Relaxed structures: P21/c XeF4(10-2) on Pnma LaRhO3(001)

1 cell of XeF4(10-2) on 1 of LaRhO3(001), with [010] along [100]; the film is strained by +1.3% and −3.7% in the plane and +0.9% along its normal. The learned potential PET-MAD placed the film on the substrate, for up to three pairs of terminations. DFT then relaxed up to 6 Å on each side of the interface, with the rest of the substrate held and the rest of the film rigid, and the same atoms of each slab alone.

The interface (48 F, 16 La, 48 O, 16 Rh and 12 Xe atoms), relaxed in r2SCAN+rVV10:
140
Lattice="5.7208 0 0 0 7.8813 0 0 0 57.6" pbc="T T F"
O 0.982 4.111 7.262
O 0.984 7.739 7.26
O 2.727 1.978 7.777
La 0.284 1.984 8.079
La 5.539 5.925 8.062
Rh 2.677 0.033 8.277
Rh 2.677 3.927 8.28
O 3.069 5.92 8.478
O 4.553 0.377 9.231
O 4.543 3.576 9.234
O 1.75 0.349 9.993
O 1.717 3.548 9.968
O 0.168 5.913 10.357
La 3.262 1.971 10.83
Rh 5.713 0.002 10.908
Rh 5.709 3.942 10.908
La 2.562 5.909 10.955
O 5.594 1.973 11.472
O 3.999 4.339 12.002
O 4.007 7.477 12.005
O 1.146 4.331 12.601
O 1.146 7.491 12.601
O 2.73 1.97 13.141
La 5.374 5.911 13.595
Rh 2.86 0 13.678
Rh 2.86 3.941 13.678
La 0.347 1.97 13.761
O 2.991 5.911 14.215
O 4.575 0.39 14.756
O 4.575 3.55 14.756
O 1.715 0.39 15.357
O 1.715 3.55 15.357
O 0.131 5.911 15.898
Rh 0 0 16.435
La 3.208 1.97 16.352
Rh 0 3.941 16.435
La 2.513 5.911 16.518
O 5.59 1.97 16.972
O 4.006 4.331 17.513
O 4.006 7.491 17.513
O 1.146 4.331 18.114
O 1.146 7.491 18.114
O 2.73 1.97 18.655
La 5.374 5.911 19.109
Rh 2.86 0 19.192
Rh 2.86 3.941 19.192
La 0.347 1.97 19.274
O 2.991 5.911 19.729
O 4.575 0.39 20.269
O 4.575 3.55 20.269
O 1.715 0.39 20.871
O 1.715 3.55 20.871
O 0.131 5.911 21.412
Rh 0 0 21.949
La 3.208 1.97 21.866
Rh 0 3.941 21.949
La 2.513 5.911 22.031
O 5.59 1.97 22.485
O 4.006 4.331 23.026
O 4.006 7.491 23.026
O 1.159 4.313 23.61
O 1.161 7.507 23.604
O 2.734 1.975 24.177
La 5.397 5.912 24.614
Rh 2.856 0.009 24.721
Rh 2.861 3.941 24.724
La 0.376 1.982 24.854
O 2.972 5.916 25.268
O 4.614 0.234 25.589
O 4.613 3.715 25.633
O 1.691 0.348 26.337
O 1.74 3.6 26.365
O 0.104 5.941 26.985
Rh 5.516 0.035 27.292
Rh 5.62 3.941 27.306
O 0.041 1.976 27.565
La 2.526 5.985 27.718
La 2.484 1.891 28.324
O 3.865 7.78 28.267
O 4.108 4.085 28.625
F 1.194 4.214 28.811
F 1.087 7.674 28.859
F 2.542 5.881 30.224
F 4.357 1.888 30.259
F 1.697 2.139 30.305
Xe 4.718 3.843 30.592
F 5.196 5.74 30.74
Xe 2.575 7.385 31.646
F 5.054 3.66 32.557
F 5.447 0.774 32.724
F 2.192 4.458 32.677
F 2.643 0.86 33.069
F 0.514 6.493 34.163
F 1.352 2.568 34.425
Xe 5.324 0.298 34.615
Xe 2.42 4.166 34.603
F 3.43 5.862 34.784
F 4.437 1.98 35.072
F 2.35 0.47 36.142
F 5.467 4.407 36.137
F 2.611 3.675 36.5
F 5.223 7.616 36.497
F 0.488 2.039 37.499
F 1.623 5.98 37.508
Xe 5.337 3.741 37.989
Xe 2.479 7.69 37.998
F 3.353 1.508 38.479
F 4.466 5.443 38.477
F 2.35 3.82 39.495
F 5.467 7.757 39.489
F 5.223 3.085 39.849
F 2.611 7.025 39.852
F 1.623 1.448 40.86
F 0.488 5.39 40.852
Xe 5.337 7.091 41.341
Xe 2.479 3.158 41.351
F 4.466 0.912 41.829
F 3.353 4.858 41.831
F 5.467 3.226 42.841
F 2.35 7.17 42.847
F 2.611 2.494 43.204
F 5.223 6.435 43.201
F 0.363 0.963 44.302
F 1.743 4.891 44.321
Xe 5.351 2.739 44.759
Xe 2.457 6.682 44.763
F 3.182 0.578 45.217
F 4.619 4.515 45.208
F 2.412 2.997 46.376
F 5.392 6.961 46.372
F 5.277 2.256 46.685
F 2.547 6.207 46.692
F 0.257 4.693 47.895
F 1.839 0.736 47.952
Xe 2.466 2.576 48.315
Xe 5.332 6.515 48.305
F 3.116 4.397 48.747
F 4.679 0.448 48.76
F 2.503 2.138 50.22
F 5.322 6.036 50.2

The strained slab of P21/c XeF4(10-2) alone (48 F and 12 Xe atoms), relaxed in r2SCAN+rVV10:
60
Lattice="5.7208 0 0 0 7.8813 0 0 0 34.56" pbc="T T F"
F 2.407 1.065 6.776
F 5.373 5.019 6.783
F 0.142 2.685 8.15
F 1.938 6.62 8.161
Xe 2.483 0.562 8.649
Xe 5.321 4.505 8.653
F 3.018 2.402 9.085
F 4.787 6.342 9.105
F 5.416 0.91 10.32
F 2.412 4.847 10.324
F 2.577 0.07 10.557
F 5.249 4.001 10.56
F 1.749 2.557 11.765
F 0.376 6.495 11.754
Xe 5.337 0.362 12.208
Xe 2.514 4.304 12.212
F 4.577 2.106 12.682
F 3.278 6.049 12.678
F 2.369 0.575 13.744
F 5.486 4.513 13.739
F 2.63 3.78 14.102
F 5.242 7.721 14.098
F 0.507 2.145 15.101
F 1.643 6.085 15.11
Xe 5.357 3.847 15.591
Xe 2.499 7.795 15.6
F 3.372 1.613 16.081
F 4.486 5.548 16.079
F 2.369 3.925 17.096
F 5.486 7.863 17.091
F 5.242 3.19 17.451
F 2.63 7.13 17.454
F 1.643 1.554 18.462
F 0.507 5.495 18.453
Xe 5.357 7.197 18.943
Xe 2.499 3.264 18.952
F 4.486 1.017 19.431
F 3.372 4.963 19.433
F 5.486 3.331 20.443
F 2.369 7.275 20.449
F 2.63 2.599 20.806
F 5.242 6.54 20.803
F 0.383 1.068 21.904
F 1.762 4.997 21.923
Xe 5.37 2.845 22.361
Xe 2.476 6.787 22.365
F 3.201 0.683 22.819
F 4.638 4.621 22.809
F 2.432 3.102 23.977
F 5.411 7.066 23.973
F 5.296 2.361 24.287
F 2.566 6.312 24.294
F 0.277 4.798 25.497
F 1.858 0.841 25.553
Xe 2.485 2.681 25.916
Xe 5.351 6.62 25.907
F 3.135 4.503 26.349
F 4.698 0.553 26.361
F 2.523 2.243 27.822
F 5.341 6.141 27.802
